Relaxed structures from a DFT study of CH4 adsorbed on bare Co(0001)

They can include metastable forms and reference structures, such as a clean host or a free molecule. Learned potentials proposed many of the starting structures, and made any amorphous part.

A slab (CCo64H4, net moment 115.3 μB), relaxed in r2SCAN+rVV10 with the first 32 atoms held:
69
Lattice="9.8533 0 0 -4.9267 8.5332 0 0 0 23" pbc="T T F"
Co 0 1.422 5
Co 2.463 1.422 5
Co 4.927 1.422 5
Co 7.39 1.422 5
Co -1.232 3.555 5
Co 1.232 3.555 5
Co 3.695 3.555 5
Co 6.158 3.555 5
Co -2.463 5.689 5
Co 0 5.689 5
Co 2.463 5.689 5
Co 4.927 5.689 5
Co -3.695 7.822 5
Co -1.232 7.822 5
Co 1.232 7.822 5
Co 3.695 7.822 5
Co 1.232 0.711 7.001
Co 3.695 0.711 7.001
Co 6.158 0.711 7.001
Co 8.622 0.711 7.001
Co 0 2.844 7.001
Co 2.463 2.844 7.001
Co 4.927 2.844 7.001
Co 7.39 2.844 7.001
Co -1.232 4.978 7.001
Co 1.232 4.978 7.001
Co 3.695 4.978 7.001
Co 6.158 4.978 7.001
Co -2.463 7.111 7.001
Co 0 7.111 7.001
Co 2.463 7.111 7.001
Co 4.927 7.111 7.001
Co -0.04 1.445 9.064
Co 2.422 1.445 9.063
Co 4.886 1.446 9.062
Co 7.349 1.445 9.062
Co -1.272 3.579 9.062
Co 1.191 3.58 9.061
Co 3.655 3.579 9.062
Co 6.118 3.579 9.063
Co -2.504 5.712 9.062
Co -0.041 5.713 9.062
Co 2.423 5.712 9.062
Co 4.886 5.712 9.062
Co -3.736 7.846 9.063
Co -1.272 7.845 9.062
Co 1.191 7.845 9.062
Co 3.654 7.845 9.061
Co 1.198 0.73 10.994
Co 3.663 0.73 10.988
Co 6.124 0.73 10.989
Co 8.585 0.73 10.986
Co -0.035 2.866 10.987
Co 2.431 2.866 10.987
Co 4.893 2.864 10.99
Co 7.355 2.864 10.989
Co -1.266 4.998 10.989
Co 1.198 4.998 10.989
Co 3.661 4.997 10.99
Co 6.125 4.997 10.99
Co -2.496 7.129 10.988
Co -0.034 7.13 10.99
Co 2.429 7.13 10.989
Co 4.892 7.128 10.987
H 1.278 0.618 13.875
H 9.37 0.722 14.102
H 0.501 2.203 14.093
C 0.476 1.154 14.385
H 0.613 1.068 15.462

A slab (CCo64H4, net moment 115.3 μB), relaxed in r2SCAN+rVV10 with the first 32 atoms held:
69
Lattice="9.8533 0 0 -4.9267 8.5332 0 0 0 23" pbc="T T F"
Co 0 1.422 5
Co 2.463 1.422 5
Co 4.927 1.422 5
Co 7.39 1.422 5
Co -1.232 3.555 5
Co 1.232 3.555 5
Co 3.695 3.555 5
Co 6.158 3.555 5
Co -2.463 5.689 5
Co 0 5.689 5
Co 2.463 5.689 5
Co 4.927 5.689 5
Co -3.695 7.822 5
Co -1.232 7.822 5
Co 1.232 7.822 5
Co 3.695 7.822 5
Co 1.232 0.711 7.001
Co 3.695 0.711 7.001
Co 6.158 0.711 7.001
Co 8.622 0.711 7.001
Co 0 2.844 7.001
Co 2.463 2.844 7.001
Co 4.927 2.844 7.001
Co 7.39 2.844 7.001
Co -1.232 4.978 7.001
Co 1.232 4.978 7.001
Co 3.695 4.978 7.001
Co 6.158 4.978 7.001
Co -2.463 7.111 7.001
Co 0 7.111 7.001
Co 2.463 7.111 7.001
Co 4.927 7.111 7.001
Co -0.04 1.446 9.062
Co 2.423 1.446 9.062
Co 4.886 1.446 9.062
Co 7.35 1.446 9.062
Co -1.272 3.579 9.062
Co 1.191 3.579 9.061
Co 3.655 3.58 9.064
Co 6.119 3.579 9.061
Co -2.503 5.713 9.062
Co -0.04 5.712 9.062
Co 2.424 5.712 9.064
Co 4.885 5.712 9.064
Co -3.735 7.846 9.062
Co -1.272 7.846 9.063
Co 1.191 7.846 9.061
Co 3.655 7.846 9.061
Co 1.198 0.731 10.99
Co 3.662 0.73 10.99
Co 6.125 0.731 10.989
Co 8.588 0.731 10.99
Co -0.034 2.864 10.989
Co 2.429 2.861 10.986
Co 4.895 2.862 10.987
Co 7.357 2.864 10.989
Co -1.266 4.997 10.99
Co 1.195 4.998 10.986
Co 3.662 4.998 10.996
Co 6.128 4.998 10.987
Co -2.497 7.131 10.991
Co -0.034 7.131 10.99
Co 2.429 7.133 10.986
Co 4.895 7.133 10.988
H 4.001 4.999 13.801
H 2.786 3.742 14.129
H 2.303 5.453 14.079
C 3.095 4.76 14.361
H 3.299 4.85 15.427

A slab (CCo64H4, net moment 115.3 μB), relaxed in r2SCAN+rVV10 with the first 32 atoms held:
69
Lattice="9.8533 0 0 -4.9267 8.5332 0 0 0 23" pbc="T T F"
Co 0 1.422 5
Co 2.463 1.422 5
Co 4.927 1.422 5
Co 7.39 1.422 5
Co -1.232 3.555 5
Co 1.232 3.555 5
Co 3.695 3.555 5
Co 6.158 3.555 5
Co -2.463 5.689 5
Co 0 5.689 5
Co 2.463 5.689 5
Co 4.927 5.689 5
Co -3.695 7.822 5
Co -1.232 7.822 5
Co 1.232 7.822 5
Co 3.695 7.822 5
Co 1.232 0.711 7.001
Co 3.695 0.711 7.001
Co 6.158 0.711 7.001
Co 8.622 0.711 7.001
Co 0 2.844 7.001
Co 2.463 2.844 7.001
Co 4.927 2.844 7.001
Co 7.39 2.844 7.001
Co -1.232 4.978 7.001
Co 1.232 4.978 7.001
Co 3.695 4.978 7.001
Co 6.158 4.978 7.001
Co -2.463 7.111 7.001
Co 0 7.111 7.001
Co 2.463 7.111 7.001
Co 4.927 7.111 7.001
Co -0.04 1.448 9.066
Co 2.424 1.445 9.06
Co 4.887 1.445 9.062
Co 7.349 1.445 9.06
Co -1.27 3.577 9.066
Co 1.189 3.577 9.066
Co 3.655 3.579 9.061
Co 6.118 3.579 9.061
Co -2.504 5.712 9.061
Co -0.04 5.713 9.06
Co 2.423 5.712 9.061
Co 4.887 5.712 9.063
Co -3.735 7.845 9.061
Co -1.272 7.845 9.062
Co 1.191 7.845 9.062
Co 3.655 7.845 9.061
Co 1.2 0.727 10.985
Co 3.662 0.73 10.989
Co 6.125 0.73 10.989
Co 8.586 0.727 10.985
Co -0.033 2.863 11.005
Co 2.434 2.864 10.985
Co 4.893 2.863 10.989
Co 7.352 2.864 10.986
Co -1.267 5 10.985
Co 1.201 5.001 10.986
Co 3.662 4.997 10.99
Co 6.124 4.998 10.99
Co -2.496 7.131 10.989
Co -0.033 7.131 10.989
Co 2.43 7.131 10.989
Co 4.893 7.13 10.99
H 0.147 2.286 13.635
H -0.128 4.025 13.91
C -0.173 3.035 14.363
H -1.196 2.821 14.669
H 0.491 2.999 15.226

A slab (CCo64H4, net moment 115.3 μB), relaxed in r2SCAN+rVV10 with the first 32 atoms held:
69
Lattice="9.8533 0 0 -4.9267 8.5332 0 0 0 23" pbc="T T F"
Co 0 1.422 5
Co 2.463 1.422 5
Co 4.927 1.422 5
Co 7.39 1.422 5
Co -1.232 3.555 5
Co 1.232 3.555 5
Co 3.695 3.555 5
Co 6.158 3.555 5
Co -2.463 5.689 5
Co 0 5.689 5
Co 2.463 5.689 5
Co 4.927 5.689 5
Co -3.695 7.822 5
Co -1.232 7.822 5
Co 1.232 7.822 5
Co 3.695 7.822 5
Co 1.232 0.711 7.001
Co 3.695 0.711 7.001
Co 6.158 0.711 7.001
Co 8.622 0.711 7.001
Co 0 2.844 7.001
Co 2.463 2.844 7.001
Co 4.927 2.844 7.001
Co 7.39 2.844 7.001
Co -1.232 4.978 7.001
Co 1.232 4.978 7.001
Co 3.695 4.978 7.001
Co 6.158 4.978 7.001
Co -2.463 7.111 7.001
Co 0 7.111 7.001
Co 2.463 7.111 7.001
Co 4.927 7.111 7.001
Co -0.04 1.444 9.064
Co 2.421 1.445 9.065
Co 4.886 1.446 9.062
Co 7.349 1.446 9.062
Co -1.273 3.579 9.062
Co 1.191 3.579 9.061
Co 3.654 3.579 9.061
Co 6.118 3.579 9.063
Co -2.504 5.712 9.062
Co -0.041 5.712 9.062
Co 2.423 5.712 9.062
Co 4.886 5.712 9.061
Co -3.736 7.847 9.064
Co -1.272 7.845 9.061
Co 1.191 7.845 9.062
Co 3.654 7.845 9.061
Co 1.197 0.73 10.997
Co 3.663 0.731 10.986
Co 6.125 0.73 10.99
Co 8.585 0.73 10.987
Co -0.036 2.866 10.986
Co 2.431 2.866 10.986
Co 4.893 2.864 10.99
Co 7.355 2.864 10.99
Co -1.265 4.997 10.99
Co 1.198 4.998 10.989
Co 3.661 4.998 10.99
Co 6.124 4.997 10.99
Co -2.497 7.128 10.987
Co -0.034 7.13 10.989
Co 2.429 7.13 10.99
Co 4.891 7.128 10.987
H 0.974 0.587 13.808
H 2.723 0.67 14.123
H 1.754 2.162 14.089
C 1.756 1.108 14.365
H 1.562 1.007 15.432

A slab (CCo64H4, net moment 103.8 μB), relaxed in rev-vdW-DF2 with the first 32 atoms held:
69
Lattice="9.8918 0 0 -4.9459 8.5665 0 0 0 23.0897" pbc="T T F"
Co 0 1.428 5.019
Co 2.473 1.428 5.019
Co 4.946 1.428 5.019
Co 7.419 1.428 5.019
Co -1.237 3.569 5.019
Co 1.237 3.569 5.019
Co 3.709 3.569 5.019
Co 6.182 3.569 5.019
Co -2.473 5.711 5.019
Co 0 5.711 5.019
Co 2.473 5.711 5.019
Co 4.946 5.711 5.019
Co -3.709 7.853 5.019
Co -1.237 7.853 5.019
Co 1.237 7.853 5.019
Co 3.709 7.853 5.019
Co 1.237 0.714 7.028
Co 3.709 0.714 7.028
Co 6.182 0.714 7.028
Co 8.656 0.714 7.028
Co 0 2.855 7.028
Co 2.473 2.855 7.028
Co 4.946 2.855 7.028
Co 7.419 2.855 7.028
Co -1.237 4.997 7.028
Co 1.237 4.997 7.028
Co 3.709 4.997 7.028
Co 6.182 4.997 7.028
Co -2.473 7.139 7.028
Co 0 7.139 7.028
Co 2.473 7.139 7.028
Co 4.946 7.139 7.028
Co 0.011 1.421 9.069
Co 2.484 1.421 9.07
Co 4.957 1.422 9.07
Co 7.43 1.421 9.07
Co -1.226 3.563 9.07
Co 1.248 3.563 9.069
Co 3.721 3.563 9.07
Co 6.193 3.563 9.07
Co -2.462 5.705 9.07
Co 0.011 5.705 9.07
Co 2.484 5.705 9.07
Co 4.957 5.704 9.07
Co -3.698 7.846 9.07
Co -1.225 7.846 9.07
Co 1.247 7.846 9.07
Co 3.72 7.846 9.069
Co 1.245 0.709 11.014
Co 3.718 0.709 11.014
Co 6.19 0.709 11.015
Co 8.662 0.709 11.012
Co 0.007 2.852 11.012
Co 2.482 2.852 11.013
Co 4.954 2.851 11.015
Co 7.426 2.851 11.015
Co -1.229 4.993 11.015
Co 1.245 4.993 11.015
Co 3.717 4.993 11.015
Co 6.19 4.992 11.015
Co -2.464 7.133 11.014
Co 0.008 7.134 11.016
Co 2.481 7.134 11.015
Co 4.953 7.133 11.013
H 1.319 0.803 14.102
H 9.443 0.568 14.267
H 0.24 2.222 14.276
C 0.406 1.181 14.581
H 0.516 1.129 15.671

A slab (CCo64H4, net moment 105.9 μB), relaxed in vdW-DF2 with the first 32 atoms held:
69
Lattice="10.2031 0 0 -5.1016 8.8362 0 0 0 23.8165" pbc="T T F"
Co 0 1.472 5.178
Co 2.55 1.472 5.178
Co 5.102 1.472 5.178
Co 7.652 1.472 5.178
Co -1.276 3.681 5.178
Co 1.276 3.681 5.178
Co 3.826 3.681 5.178
Co 6.377 3.681 5.178
Co -2.55 5.891 5.178
Co 0 5.891 5.178
Co 2.55 5.891 5.178
Co 5.102 5.891 5.178
Co -3.826 8.1 5.178
Co -1.276 8.1 5.178
Co 1.276 8.1 5.178
Co 3.826 8.1 5.178
Co 1.276 0.736 7.25
Co 3.826 0.736 7.25
Co 6.377 0.736 7.25
Co 8.928 0.736 7.25
Co 0 2.945 7.25
Co 2.55 2.945 7.25
Co 5.102 2.945 7.25
Co 7.652 2.945 7.25
Co -1.276 5.155 7.25
Co 1.276 5.155 7.25
Co 3.826 5.155 7.25
Co 6.377 5.155 7.25
Co -2.55 7.363 7.25
Co 0 7.363 7.25
Co 2.55 7.363 7.25
Co 5.102 7.363 7.25
Co 0.013 1.465 9.358
Co 2.564 1.465 9.359
Co 5.115 1.465 9.36
Co 7.665 1.465 9.359
Co -1.262 3.674 9.359
Co 1.289 3.674 9.359
Co 3.84 3.674 9.359
Co 6.39 3.674 9.36
Co -2.538 5.883 9.36
Co 0.013 5.883 9.36
Co 2.564 5.883 9.36
Co 5.115 5.883 9.36
Co -3.813 8.092 9.359
Co -1.262 8.092 9.359
Co 1.289 8.092 9.36
Co 3.839 8.092 9.359
Co 1.287 0.73 11.358
Co 3.837 0.73 11.361
Co 6.387 0.73 11.361
Co 8.937 0.73 11.358
Co 0.01 2.94 11.358
Co 2.562 2.94 11.359
Co 5.112 2.939 11.361
Co 7.663 2.939 11.361
Co -1.265 5.148 11.361
Co 1.286 5.149 11.361
Co 3.837 5.148 11.361
Co 6.388 5.148 11.361
Co -2.54 7.357 11.361
Co 0.01 7.357 11.361
Co 2.561 7.357 11.361
Co 5.112 7.356 11.359
H 1.243 0.7 14.658
H 9.673 0.782 14.782
H 0.431 2.28 14.779
C 0.406 1.239 15.104
H 0.48 1.193 16.19
